Relaxed surfaces of Mg3VO4 (P2/c)

Miller indices refer to the conventional cell with roughly a = 5.2 Å, b = 6.0 Å, c = 5.2 Å, beta = 109.5°. A slab's termination, or an adsorbate's site, needn't be the most stable one. Unless it was free, the lattice is the bulk crystal's, which may come from another functional.

A (121) slab with NH3 added as an adsorbate (3 H, 48 Mg, 1 N, 64 O and 16 V atoms), relaxed in r2SCAN+U with the first 32 atoms held:
132
Lattice="8.4786 0 0 0.1004 16.9125 0 0 0 21.0114" pbc="T T F"
O 3.174 1.053 6.04
O 5.335 7.454 6.006
O 3.223 9.509 6.041
O 5.388 15.912 6.007
O 7.427 1.03 6.088
Mg 1.065 1.062 6.128
Mg 5.296 1.061 6.115
O 5.255 3.124 6.083
O 1.109 3.174 6.079
Mg 3.185 3.172 6.108
V 7.415 3.198 6.064
Mg 1.099 5.301 6.125
O 3.175 5.301 6.072
V 5.342 5.301 6.086
O 7.507 5.358 6.091
O 1.108 7.418 6.085
Mg 3.205 7.409 6.11
Mg 7.476 7.42 6.124
Mg 1.115 9.517 6.128
Mg 5.346 9.517 6.115
O 7.475 9.485 6.088
O 1.158 11.629 6.08
Mg 3.235 11.628 6.109
O 5.305 11.581 6.08
V 7.465 11.654 6.064
Mg 1.149 13.758 6.124
O 3.225 13.757 6.072
V 5.392 13.755 6.086
O 7.557 13.814 6.091
O 1.159 15.874 6.084
Mg 3.255 15.867 6.109
Mg 7.525 15.877 6.124
O 1.036 1.06 8.213
V 3.2 1.055 8.209
O 5.353 1.094 8.213
Mg 7.428 1.06 8.193
Mg 1.071 3.174 8.189
O 3.19 3.212 8.168
Mg 5.314 3.17 8.19
O 7.438 3.175 8.197
O 5.331 5.24 8.21
O 1.089 5.28 8.196
Mg 3.202 5.282 8.197
Mg 7.457 5.287 8.201
Mg 1.098 7.396 8.198
O 3.173 7.354 8.209
V 5.321 7.397 8.169
O 7.487 7.399 8.216
O 1.085 9.517 8.213
V 3.25 9.509 8.21
Mg 7.478 9.513 8.193
O 5.403 9.552 8.213
Mg 1.12 11.627 8.186
Mg 5.366 11.623 8.188
O 7.487 11.633 8.197
O 3.24 11.668 8.165
O 1.138 13.736 8.192
Mg 3.252 13.738 8.187
O 5.382 13.696 8.207
Mg 7.509 13.743 8.196
O 3.223 15.81 8.205
Mg 1.147 15.854 8.194
V 5.373 15.854 8.167
O 7.538 15.854 8.215
Mg 1.063 1.047 10.321
O 3.189 1.002 10.347
Mg 5.309 1.042 10.323
O 7.42 1.037 10.315
O 1.025 3.119 10.302
V 3.178 3.168 10.314
O 5.344 3.152 10.301
Mg 7.429 3.158 10.316
O 3.256 5.317 10.325
Mg 5.319 5.273 10.331
O 7.419 5.273 10.296
O 1.097 7.433 10.307
Mg 3.226 7.378 10.34
O 5.343 7.395 10.322
Mg 7.45 7.383 10.314
Mg 1.115 9.504 10.322
O 3.24 9.462 10.347
Mg 5.359 9.501 10.323
O 7.471 9.497 10.316
O 1.077 11.577 10.3
V 3.23 11.618 10.302
O 5.394 11.612 10.299
Mg 7.48 11.612 10.317
V 1.157 13.729 10.345
Mg 5.383 13.73 10.315
O 7.471 13.729 10.297
O 3.307 13.774 10.307
Mg 3.277 15.845 10.323
O 5.392 15.846 10.321
Mg 7.5 15.84 10.314
O 1.148 15.887 10.304
V 1.111 5.273 10.356
Mg 3.193 1.041 12.4
O 5.273 1.035 12.436
V 7.442 1.014 12.446
O 1.122 1.087 12.434
Mg 5.314 3.15 12.371
Mg 1.08 3.153 12.386
O 7.429 3.177 12.427
Mg 7.429 5.25 12.38
O 5.342 5.253 12.434
O 7.402 7.32 12.426
V 1.085 7.375 12.422
O 3.258 7.4 12.447
Mg 5.332 7.373 12.377
Mg 3.246 9.502 12.399
O 5.326 9.504 12.436
V 7.494 9.479 12.447
O 1.174 9.551 12.435
Mg 1.134 11.612 12.396
Mg 5.365 11.611 12.383
O 7.484 11.645 12.427
Mg 3.274 13.718 12.402
O 5.372 13.71 12.429
Mg 7.483 13.707 12.386
V 1.137 15.827 12.425
O 3.305 15.824 12.443
Mg 5.38 15.825 12.386
O 7.452 15.766 12.424
O 3.206 3.139 12.48
O 1.062 5.215 12.515
O 3.257 11.621 12.475
O 1.145 13.672 12.509
Mg 3.221 5.263 12.556
N 3.2 5.28 14.796
H 3.726 4.501 15.174
H 2.254 5.2 15.151
H 3.594 6.129 15.182

A (121) slab with NH3 added as an adsorbate (3 H, 48 Mg, 1 N, 64 O and 16 V atoms), relaxed in r2SCAN+U with the first 32 atoms held:
132
Lattice="8.4786 0 0 0.1004 16.9125 0 0 0 21.0114" pbc="T T F"
O 3.174 1.053 6.04
O 5.335 7.454 6.006
O 3.223 9.509 6.041
O 5.388 15.912 6.007
O 7.427 1.03 6.088
Mg 1.065 1.062 6.128
Mg 5.296 1.061 6.115
O 5.255 3.124 6.083
O 1.109 3.174 6.079
Mg 3.185 3.172 6.108
V 7.415 3.198 6.064
Mg 1.099 5.301 6.125
O 3.175 5.301 6.072
V 5.342 5.301 6.086
O 7.507 5.358 6.091
O 1.108 7.418 6.085
Mg 3.205 7.409 6.11
Mg 7.476 7.42 6.124
Mg 1.115 9.517 6.128
Mg 5.346 9.517 6.115
O 7.475 9.485 6.088
O 1.158 11.629 6.08
Mg 3.235 11.628 6.109
O 5.305 11.581 6.08
V 7.465 11.654 6.064
Mg 1.149 13.758 6.124
O 3.225 13.757 6.072
V 5.392 13.755 6.086
O 7.557 13.814 6.091
O 1.159 15.874 6.084
Mg 3.255 15.867 6.109
Mg 7.525 15.877 6.124
O 1.037 1.06 8.213
V 3.2 1.054 8.209
O 5.353 1.095 8.214
Mg 7.429 1.059 8.192
Mg 1.07 3.173 8.187
O 3.191 3.211 8.165
Mg 5.316 3.169 8.188
O 7.439 3.176 8.198
O 5.333 5.24 8.209
O 1.089 5.28 8.192
Mg 3.202 5.284 8.189
Mg 7.459 5.29 8.199
Mg 1.097 7.397 8.203
O 3.172 7.354 8.209
V 5.323 7.399 8.169
O 7.488 7.398 8.217
O 1.086 9.516 8.215
V 3.249 9.509 8.21
Mg 7.48 9.512 8.196
O 5.402 9.552 8.214
Mg 1.121 11.625 8.187
Mg 5.367 11.623 8.188
O 7.488 11.633 8.198
O 3.24 11.668 8.165
O 1.138 13.736 8.193
Mg 3.253 13.738 8.187
O 5.383 13.697 8.208
Mg 7.509 13.743 8.195
O 3.223 15.81 8.206
Mg 1.147 15.854 8.194
V 5.374 15.855 8.167
O 7.538 15.855 8.215
Mg 1.065 1.047 10.322
O 3.191 1.003 10.348
Mg 5.311 1.044 10.325
O 7.423 1.038 10.317
O 1.028 3.116 10.298
V 3.181 3.16 10.303
O 5.346 3.154 10.299
Mg 7.431 3.157 10.318
V 1.108 5.273 10.349
O 3.259 5.316 10.307
Mg 5.334 5.276 10.316
O 7.421 5.273 10.302
O 1.098 7.428 10.322
Mg 3.218 7.389 10.334
O 5.343 7.393 10.319
Mg 7.46 7.386 10.326
Mg 1.113 9.496 10.332
O 3.24 9.462 10.349
Mg 5.361 9.498 10.325
O 7.471 9.497 10.319
O 1.078 11.578 10.298
V 3.231 11.618 10.303
O 5.395 11.613 10.298
Mg 7.482 11.612 10.318
V 1.158 13.73 10.344
Mg 5.384 13.73 10.316
O 7.472 13.731 10.297
O 3.308 13.775 10.306
Mg 3.279 15.846 10.324
O 5.393 15.849 10.321
Mg 7.501 15.841 10.314
O 1.149 15.888 10.306
Mg 3.197 1.043 12.402
O 5.275 1.04 12.437
V 7.445 1.019 12.448
O 1.128 1.09 12.435
Mg 1.085 3.153 12.393
Mg 5.316 3.154 12.381
O 7.432 3.183 12.429
O 5.321 5.248 12.432
Mg 3.222 5.264 12.392
Mg 7.437 5.252 12.383
O 7.384 7.315 12.432
O 3.273 7.374 12.446
Mg 5.331 7.37 12.382
Mg 3.246 9.501 12.395
O 5.322 9.505 12.439
V 7.495 9.477 12.45
O 1.179 9.572 12.44
Mg 1.135 11.616 12.393
Mg 5.367 11.611 12.38
O 7.482 11.649 12.43
Mg 3.276 13.719 12.4
O 5.373 13.712 12.43
Mg 7.484 13.711 12.384
V 1.139 15.829 12.425
O 3.308 15.826 12.443
Mg 5.383 15.828 12.386
O 7.454 15.771 12.424
O 3.211 3.158 12.477
O 1.097 5.199 12.507
V 1.083 7.388 12.525
O 3.262 11.624 12.477
O 1.144 13.674 12.511
N 1.074 7.384 14.78
H 1.546 6.56 15.14
H 0.138 7.375 15.175
H 1.55 8.192 15.17

A (121) slab with NH3 added as an adsorbate (3 H, 48 Mg, 1 N, 64 O and 16 V atoms), relaxed in r2SCAN+U with the first 32 atoms held:
132
Lattice="8.4786 0 0 0.1004 16.9125 0 0 0 21.0114" pbc="T T F"
O 3.174 1.053 6.04
O 5.335 7.454 6.006
O 3.223 9.509 6.041
O 5.388 15.912 6.007
O 7.427 1.03 6.088
Mg 1.065 1.062 6.128
Mg 5.296 1.061 6.115
O 5.255 3.124 6.083
O 1.109 3.174 6.079
Mg 3.185 3.172 6.108
V 7.415 3.198 6.064
Mg 1.099 5.301 6.125
O 3.175 5.301 6.072
V 5.342 5.301 6.086
O 7.507 5.358 6.091
O 1.108 7.418 6.085
Mg 3.205 7.409 6.11
Mg 7.476 7.42 6.124
Mg 1.115 9.517 6.128
Mg 5.346 9.517 6.115
O 7.475 9.485 6.088
O 1.158 11.629 6.08
Mg 3.235 11.628 6.109
O 5.305 11.581 6.08
V 7.465 11.654 6.064
Mg 1.149 13.758 6.124
O 3.225 13.757 6.072
V 5.392 13.755 6.086
O 7.557 13.814 6.091
O 1.159 15.874 6.084
Mg 3.255 15.867 6.109
Mg 7.525 15.877 6.124
O 1.037 1.061 8.214
V 3.2 1.054 8.211
O 5.353 1.095 8.215
Mg 7.429 1.058 8.2
Mg 1.069 3.17 8.188
O 3.19 3.212 8.166
Mg 5.318 3.166 8.19
O 7.438 3.177 8.197
O 5.332 5.24 8.209
O 1.088 5.28 8.193
Mg 3.202 5.281 8.188
Mg 7.459 5.285 8.198
Mg 1.096 7.397 8.196
O 3.173 7.354 8.206
V 5.323 7.398 8.167
O 7.487 7.398 8.216
O 1.085 9.517 8.214
V 3.25 9.51 8.21
Mg 7.478 9.515 8.193
O 5.402 9.551 8.214
Mg 1.12 11.628 8.187
Mg 5.366 11.624 8.188
O 7.487 11.632 8.197
O 3.24 11.667 8.165
O 1.138 13.735 8.193
Mg 3.252 13.739 8.187
O 5.382 13.696 8.208
Mg 7.509 13.746 8.198
O 3.223 15.81 8.206
Mg 1.146 15.856 8.196
V 5.374 15.856 8.169
O 7.538 15.853 8.216
Mg 1.053 1.047 10.332
O 3.192 1.004 10.347
Mg 5.321 1.043 10.335
O 7.423 1.039 10.321
O 1.028 3.122 10.301
Mg 7.431 3.146 10.328
V 3.18 3.16 10.304
O 5.344 3.155 10.302
V 1.106 5.274 10.346
O 3.257 5.318 10.307
Mg 5.334 5.274 10.315
O 7.421 5.275 10.298
O 1.098 7.433 10.306
Mg 3.227 7.39 10.324
O 5.342 7.393 10.322
Mg 7.45 7.385 10.315
Mg 1.113 9.504 10.323
O 3.24 9.46 10.349
Mg 5.36 9.5 10.325
O 7.471 9.495 10.317
O 1.077 11.576 10.3
V 3.23 11.617 10.303
O 5.394 11.61 10.3
Mg 7.48 11.613 10.318
V 1.156 13.729 10.345
Mg 5.384 13.73 10.315
O 7.471 13.727 10.297
O 3.307 13.773 10.307
Mg 3.277 15.848 10.323
O 5.392 15.847 10.323
O 1.149 15.886 10.306
Mg 7.502 15.851 10.325
Mg 3.193 1.044 12.398
O 1.142 1.092 12.434
Mg 1.081 3.153 12.392
Mg 5.315 3.157 12.376
O 7.432 3.203 12.434
Mg 3.223 5.264 12.401
O 5.32 5.258 12.431
Mg 7.432 5.254 12.385
O 7.402 7.315 12.425
V 1.087 7.373 12.427
O 3.255 7.372 12.443
Mg 5.33 7.371 12.387
O 1.175 9.548 12.435
Mg 3.245 9.499 12.404
O 5.322 9.497 12.436
V 7.493 9.475 12.449
Mg 1.133 11.611 12.397
Mg 5.364 11.609 12.384
O 7.483 11.641 12.428
Mg 3.273 13.717 12.4
O 5.369 13.705 12.431
Mg 7.482 13.704 12.384
V 1.137 15.829 12.424
O 3.305 15.821 12.445
Mg 5.381 15.823 12.38
O 7.451 15.752 12.429
O 5.255 1.041 12.452
V 7.444 1.014 12.54
O 3.208 3.169 12.476
O 1.096 5.219 12.51
O 3.256 11.617 12.474
O 1.145 13.67 12.51
N 7.287 1.016 14.768
H 6.288 1.072 14.944
H 7.629 0.176 15.22
H 7.722 1.812 15.218

A (121) slab with NH3 added as an adsorbate (3 H, 48 Mg, 1 N, 64 O and 16 V atoms), relaxed in r2SCAN+U with the first 32 atoms held:
132
Lattice="8.4786 0 0 0.1004 16.9125 0 0 0 21.0114" pbc="T T F"
O 3.174 1.053 6.04
O 5.335 7.454 6.006
O 3.223 9.509 6.041
O 5.388 15.912 6.007
O 7.427 1.03 6.088
Mg 1.065 1.062 6.128
Mg 5.296 1.061 6.115
O 5.255 3.124 6.083
O 1.109 3.174 6.079
Mg 3.185 3.172 6.108
V 7.415 3.198 6.064
Mg 1.099 5.301 6.125
O 3.175 5.301 6.072
V 5.342 5.301 6.086
O 7.507 5.358 6.091
O 1.108 7.418 6.085
Mg 3.205 7.409 6.11
Mg 7.476 7.42 6.124
Mg 1.115 9.517 6.128
Mg 5.346 9.517 6.115
O 7.475 9.485 6.088
O 1.158 11.629 6.08
Mg 3.235 11.628 6.109
O 5.305 11.581 6.08
V 7.465 11.654 6.064
Mg 1.149 13.758 6.124
O 3.225 13.757 6.072
V 5.392 13.755 6.086
O 7.557 13.814 6.091
O 1.159 15.874 6.084
Mg 3.255 15.867 6.109
Mg 7.525 15.877 6.124
O 1.036 1.06 8.213
V 3.2 1.054 8.209
O 5.353 1.094 8.214
Mg 7.429 1.059 8.193
Mg 1.07 3.173 8.188
O 3.19 3.211 8.165
Mg 5.316 3.168 8.189
O 7.437 3.176 8.197
O 5.332 5.24 8.208
O 1.088 5.279 8.193
Mg 3.201 5.284 8.189
Mg 7.459 5.289 8.198
Mg 1.097 7.398 8.204
O 3.173 7.354 8.208
V 5.323 7.399 8.17
O 7.487 7.398 8.218
O 1.085 9.517 8.215
V 3.249 9.51 8.211
Mg 7.479 9.512 8.195
O 5.403 9.552 8.214
Mg 1.12 11.625 8.188
Mg 5.366 11.623 8.189
O 7.487 11.633 8.197
O 3.24 11.668 8.165
O 1.138 13.736 8.192
Mg 3.252 13.738 8.187
O 5.383 13.696 8.208
Mg 7.509 13.743 8.196
O 3.223 15.81 8.206
Mg 1.147 15.854 8.195
V 5.373 15.855 8.167
O 7.538 15.854 8.215
Mg 1.063 1.047 10.323
O 3.19 1.003 10.349
Mg 5.31 1.044 10.324
O 7.421 1.038 10.317
O 1.027 3.117 10.3
V 3.18 3.16 10.303
O 5.344 3.153 10.3
Mg 7.43 3.156 10.317
V 1.107 5.273 10.35
O 3.258 5.316 10.307
Mg 5.333 5.276 10.315
O 7.42 5.272 10.299
O 1.099 7.429 10.316
Mg 3.215 7.39 10.335
O 5.343 7.392 10.321
Mg 7.461 7.385 10.327
Mg 1.114 9.495 10.334
O 3.24 9.463 10.35
Mg 5.36 9.498 10.325
O 7.47 9.496 10.319
O 1.077 11.578 10.3
V 3.23 11.618 10.303
O 5.395 11.613 10.3
Mg 7.481 11.613 10.318
V 1.157 13.73 10.345
Mg 5.383 13.73 10.315
O 7.472 13.731 10.298
O 3.307 13.775 10.307
Mg 3.278 15.846 10.324
O 5.392 15.848 10.321
Mg 7.5 15.841 10.315
O 1.148 15.888 10.305
Mg 3.195 1.043 12.403
O 5.272 1.039 12.436
V 7.442 1.017 12.449
O 1.125 1.09 12.435
Mg 1.083 3.152 12.394
Mg 5.313 3.153 12.383
O 7.43 3.182 12.429
O 5.321 5.248 12.431
Mg 7.433 5.25 12.378
Mg 3.221 5.265 12.393
O 7.383 7.315 12.439
O 3.27 7.373 12.446
Mg 5.327 7.371 12.383
Mg 3.245 9.5 12.399
O 5.323 9.506 12.438
V 7.494 9.481 12.447
O 1.176 9.57 12.442
Mg 1.135 11.617 12.395
Mg 5.364 11.612 12.382
O 7.482 11.646 12.429
Mg 3.275 13.72 12.402
O 5.373 13.713 12.43
Mg 7.482 13.709 12.387
V 1.137 15.829 12.426
O 3.305 15.827 12.443
Mg 5.381 15.827 12.387
O 7.453 15.77 12.424
O 3.208 3.159 12.475
O 1.092 5.2 12.511
V 1.08 7.386 12.523
O 3.26 11.625 12.475
O 1.144 13.675 12.509
N 0.959 7.324 14.75
H 8.453 7.354 14.996
H 1.33 6.445 15.092
H 1.424 8.075 15.247

A (121) slab (48 Mg, 64 O and 16 V atoms), relaxed in r2SCAN+U with the first 32 atoms held:
128
Lattice="8.4786 0 0 0.1004 16.9125 0 0 0 21.0114" pbc="T T F"
O 3.174 1.053 6.04
O 5.335 7.454 6.006
O 3.223 9.509 6.041
O 5.388 15.912 6.007
O 7.427 1.03 6.088
Mg 1.065 1.062 6.128
Mg 5.296 1.061 6.115
O 5.255 3.124 6.083
O 1.109 3.174 6.079
Mg 3.185 3.172 6.108
V 7.415 3.198 6.064
Mg 1.099 5.301 6.125
O 3.175 5.301 6.072
V 5.342 5.301 6.086
O 7.507 5.358 6.091
O 1.108 7.418 6.085
Mg 3.205 7.409 6.11
Mg 7.476 7.42 6.124
Mg 1.115 9.517 6.128
Mg 5.346 9.517 6.115
O 7.475 9.485 6.088
O 1.158 11.629 6.08
Mg 3.235 11.628 6.109
O 5.305 11.581 6.08
V 7.465 11.654 6.064
Mg 1.149 13.758 6.124
O 3.225 13.757 6.072
V 5.392 13.755 6.086
O 7.557 13.814 6.091
O 1.159 15.874 6.084
Mg 3.255 15.867 6.109
Mg 7.525 15.877 6.124
O 1.036 1.061 8.214
V 3.2 1.054 8.21
O 5.353 1.095 8.214
Mg 7.429 1.059 8.194
Mg 1.07 3.171 8.188
O 3.19 3.211 8.165
Mg 5.316 3.167 8.19
O 7.438 3.177 8.197
O 5.332 5.24 8.209
O 1.088 5.28 8.193
Mg 3.202 5.282 8.188
Mg 7.459 5.287 8.198
Mg 1.097 7.398 8.197
O 3.173 7.354 8.207
V 5.323 7.398 8.168
O 7.487 7.398 8.216
O 1.086 9.517 8.214
V 3.25 9.51 8.211
Mg 7.478 9.515 8.195
O 5.402 9.551 8.214
Mg 1.12 11.628 8.188
Mg 5.366 11.624 8.189
O 7.487 11.632 8.197
O 3.24 11.668 8.165
O 1.138 13.736 8.192
Mg 3.252 13.738 8.188
O 5.382 13.696 8.208
Mg 7.509 13.744 8.198
O 3.223 15.81 8.206
Mg 1.147 15.854 8.196
V 5.373 15.855 8.168
O 7.538 15.854 8.216
Mg 1.062 1.048 10.326
O 3.19 1.004 10.35
Mg 5.311 1.043 10.327
O 7.421 1.039 10.316
O 1.027 3.12 10.301
V 3.18 3.161 10.305
O 5.344 3.155 10.302
Mg 7.43 3.156 10.321
V 1.107 5.273 10.346
O 3.257 5.318 10.308
Mg 5.333 5.274 10.318
O 7.421 5.274 10.299
O 1.098 7.432 10.307
Mg 3.228 7.39 10.327
O 5.342 7.392 10.322
Mg 7.45 7.385 10.317
Mg 1.114 9.504 10.326
O 3.24 9.46 10.35
Mg 5.36 9.5 10.327
O 7.471 9.495 10.318
O 1.077 11.577 10.301
V 3.23 11.617 10.305
O 5.394 11.611 10.301
Mg 7.48 11.613 10.32
V 1.157 13.729 10.346
Mg 5.383 13.73 10.317
O 7.471 13.729 10.299
O 3.307 13.774 10.308
Mg 3.278 15.846 10.326
O 5.392 15.848 10.323
Mg 7.5 15.841 10.318
O 1.148 15.888 10.306
Mg 3.195 1.044 12.407
O 5.272 1.041 12.436
O 1.126 1.092 12.434
Mg 1.084 3.156 12.4
Mg 5.314 3.155 12.387
O 7.433 3.186 12.428
Mg 3.224 5.262 12.405
O 5.322 5.254 12.43
Mg 7.432 5.251 12.39
O 7.402 7.313 12.425
V 1.087 7.372 12.429
O 3.255 7.371 12.443
Mg 5.331 7.37 12.391
O 1.175 9.548 12.435
Mg 3.245 9.499 12.407
O 5.322 9.498 12.436
Mg 1.133 11.611 12.4
Mg 5.365 11.61 12.387
O 7.483 11.642 12.428
Mg 3.274 13.718 12.405
O 5.372 13.71 12.431
Mg 7.482 13.708 12.39
V 1.139 15.827 12.429
O 3.305 15.826 12.443
Mg 5.38 15.825 12.39
O 7.452 15.77 12.424
V 7.442 1.018 12.453
O 3.207 3.163 12.474
O 1.094 5.217 12.508
V 7.493 9.475 12.452
O 3.257 11.619 12.474
O 1.144 13.673 12.508
